Relaxed crystal structures

ZnS (Fm-3m), relaxed in HSE06:
{"group": "Fm-3m", "cell": {"a": 5.079}, "sites": [["Zn", "4a", 0, 0, 0], ["S", "4b", 0.5, 0.5, 0.5]]}

ZnS (P63/mmc), relaxed in HSE06:
{"group": "P6_3/mmc", "cell": {"a": 3.972, "c": 5.899}, "sites": [["Zn", "2c", "1/3", "2/3", 0.25], ["S", "2d", "1/3", "2/3", 0.75]]}
